Relaxed structures: Zr2Pt3Si4

One point defect at a time was put into Zr2Pt3Si4: Si vacancy (11-fold site); Si-on-Pt antisite (7-fold site). The perfect cell has 36 atoms. Its lattice was held, and the atoms relaxed.

Zr2Pt3Si4 (P21/c), relaxed in r2SCAN:
{"group": "P2_1/c", "cell": {"a": 7.666, "b": 7.186, "c": 5.464, "beta": 110.88}, "sites": [["Pt", "2a", 0, 0, 0], ["Pt", "4e", 0.4576, 0.25, 0.9788], ["Si", "4e", 0.1222, 0.2499, 0.3113], ["Si", "4e", 0.3564, 0.5282, 0.6781], ["Zr", "4e", 0.1962, 0.5943, 0.0982]]}

Zr2Pt3Si4 (P21/c), relaxed in PBEsol:
{"group": "P2_1/c", "cell": {"a": 7.631, "b": 7.173, "c": 5.421, "beta": 110.81}, "sites": [["Pt", "2a", 0, 0, 0], ["Pt", "4e", 0.4577, 0.25, 0.9789], ["Si", "4e", 0.1215, 0.2499, 0.3109], ["Si", "4e", 0.3559, 0.5284, 0.6778], ["Zr", "4e", 0.1968, 0.5942, 0.0985]]}

A neutral Si vacancy (11-fold site) in Zr2Pt3Si4 (P21/c), 36-atom cell, relaxed in r2SCAN (doubtful: the cells may differ in a second way, such as a distortion that only some of them made, so their differences needn't come from the stated change):
35
Lattice="-2.732 -7.1624 0 -5.464 0 -7.1859 5.464 0 -7.1859" pbc="T T T"
Si -1.376 -6.305 -12.562
Pt -1.382 -3.901 -12.447
Zr -0.007 -1.419 -11.473
Si -2.736 -2.531 -10.971
Pt -5.463 -7.151 -10.772
Pt -0.045 -7.149 -10.751
Si -0.059 -4.667 -10.567
Zr -2.746 -5.742 -10.1
Pt 1.359 -3.407 -9.181
Pt -4.095 -3.276 -9.072
Si -4.096 -0.872 -8.977
Si -1.212 -0.851 -9.025
Pt -1.359 -3.254 -8.858
Zr -5.461 -5.776 -7.868
Zr 0.005 -5.757 -7.835
Si -2.711 -4.636 -7.402
Si 2.676 -4.599 -7.407
Pt -8.185 -7.149 -7.184
Pt -2.642 -7.145 -7.227
Si 0.136 -2.463 -7.088
Si -5.473 -2.54 -6.965
Zr -2.701 -1.417 -6.506
Zr 2.762 -1.393 -6.468
Pt -4.11 -3.935 -5.539
Pt 1.341 -3.865 -5.489
Si -4.089 -6.364 -5.398
Si -1.354 -6.278 -5.391
Si 1.372 -6.272 -5.378
Pt -1.391 -3.859 -5.256
Zr -0.007 -1.414 -4.276
Si -2.802 -2.483 -3.772
Si -0.022 -4.596 -3.371
Zr -2.711 -5.789 -2.924
Si -1.501 -0.859 -1.752
Pt -1.385 -3.267 -1.645

A neutral Si vacancy (11-fold site) in Zr2Pt3Si4 (P21/c), 36-atom cell, relaxed in PBEsol:
35
Lattice="-2.7107 -7.1328 0 -5.4213 0 -7.1727 5.4213 0 -7.1727" pbc="T T T"
Si -1.364 -6.288 -12.543
Pt -1.361 -3.884 -12.517
Zr -0.017 -1.405 -11.458
Si -2.71 -2.511 -10.945
Pt -0.07 -7.124 -10.716
Si -0.006 -4.63 -10.551
Zr -2.72 -5.712 -10.096
Pt 1.351 -3.364 -9.004
Pt -1.347 -3.248 -8.97
Si -4.069 -0.863 -8.964
Si -1.205 -0.844 -9.014
Pt -4.06 -3.265 -8.946
Zr -5.412 -5.75 -7.848
Zr -0.005 -5.728 -7.828
Si -2.689 -4.626 -7.395
Si 2.697 -4.579 -7.368
Pt -2.637 -7.123 -7.207
Si -5.431 -2.53 -6.96
Si 0.107 -2.471 -7.037
Zr -2.689 -1.413 -6.502
Zr 2.735 -1.398 -6.469
Si -4.066 -6.345 -5.38
Si -1.346 -6.253 -5.385
Si 1.353 -6.259 -5.377
Pt -4.065 -3.91 -5.418
Pt 1.355 -3.852 -5.354
Pt -1.349 -3.832 -5.407
Zr -0.023 -1.408 -4.259
Si -2.793 -2.487 -3.756
Pt -0.008 -7.111 -3.575
Si -0.017 -4.578 -3.379
Zr -2.711 -5.759 -2.923
Pt -1.364 -3.27 -1.772
Si -1.504 -0.859 -1.745
Pt -2.708 -7.11 -0.011

A neutral Si-on-Pt antisite (7-fold site) in Zr2Pt3Si4 (P21/c), 36-atom cell, relaxed in r2SCAN:
36
Lattice="-2.732 -7.1624 0 -5.464 0 -7.1859 5.464 0 -7.1859" pbc="T T T"
Pt -0.016 -0.107 -14.306
Si -1.376 -6.312 -12.577
Pt -1.371 -3.905 -12.562
Zr 0.025 -1.447 -11.409
Si -2.723 -2.553 -10.978
Si 0.027 -4.691 -10.617
Zr -2.709 -5.718 -10.095
Pt -4.099 -3.264 -8.991
Pt -1.201 -3.226 -9.041
Si 1.365 -3.218 -8.97
Si -4.121 -0.856 -8.989
Si -1.354 -0.831 -8.987
Si 1.397 -0.778 -8.979
Zr -5.495 -5.743 -7.874
Zr 0.107 -5.657 -7.905
Si -2.697 -4.559 -7.426
Si 2.706 -4.685 -7.334
Pt -2.726 -7.15 -7.187
Si -5.471 -2.609 -6.986
Si -0.01 -2.535 -6.927
Zr -2.738 -1.423 -6.548
Zr 2.688 -1.419 -6.544
Si -4.096 -6.307 -5.411
Si -1.357 -6.292 -5.39
Si 1.359 -6.305 -5.374
Pt -4.098 -3.913 -5.39
Pt -1.363 -3.893 -5.393
Pt 1.362 -3.897 -5.391
Zr 0.032 -1.39 -4.254
Si -2.727 -2.604 -3.839
Pt -2.727 -0.135 -3.682
Pt 0.005 -7.135 -3.585
Si -0.033 -4.565 -3.361
Zr -2.83 -5.693 -2.872
Si -1.379 -0.852 -1.799
Pt -1.529 -3.256 -1.722

A neutral Si-on-Pt antisite (7-fold site) in Zr2Pt3Si4 (P21/c), 36-atom cell, relaxed in PBEsol:
36
Lattice="-2.7107 -7.1328 0 -5.4213 0 -7.1727 5.4213 0 -7.1727" pbc="T T T"
Pt -0.015 -0.104 -14.28
Si -1.364 -6.287 -12.554
Pt -1.36 -3.885 -12.538
Zr 0.023 -1.442 -11.391
Si -2.705 -2.539 -10.961
Si 0.018 -4.674 -10.59
Zr -2.692 -5.691 -10.079
Pt -4.067 -3.252 -8.974
Pt -1.212 -3.216 -9.02
Si 1.353 -3.222 -8.953
Si -4.087 -0.847 -8.971
Si -1.344 -0.825 -8.971
Si 1.384 -0.782 -8.963
Zr -5.449 -5.718 -7.859
Zr 0.105 -5.631 -7.886
Si -2.676 -4.546 -7.411
Si 2.695 -4.665 -7.325
Pt -2.704 -7.119 -7.176
Si -5.425 -2.595 -6.97
Si -0.012 -2.518 -6.918
Zr -2.715 -1.42 -6.532
Zr 2.671 -1.415 -6.533
Si -4.063 -6.283 -5.399
Si -1.349 -6.268 -5.38
Si 1.349 -6.279 -5.365
Pt -4.064 -3.894 -5.374
Pt -1.352 -3.875 -5.385
Pt 1.35 -3.875 -5.385
Zr 0.028 -1.389 -4.246
Si -2.702 -2.588 -3.828
Pt -2.707 -0.129 -3.672
Pt 0.003 -7.108 -3.58
Si -0.034 -4.55 -3.357
Zr -2.805 -5.669 -2.868
Si -1.367 -0.844 -1.795
Pt -1.499 -3.245 -1.727
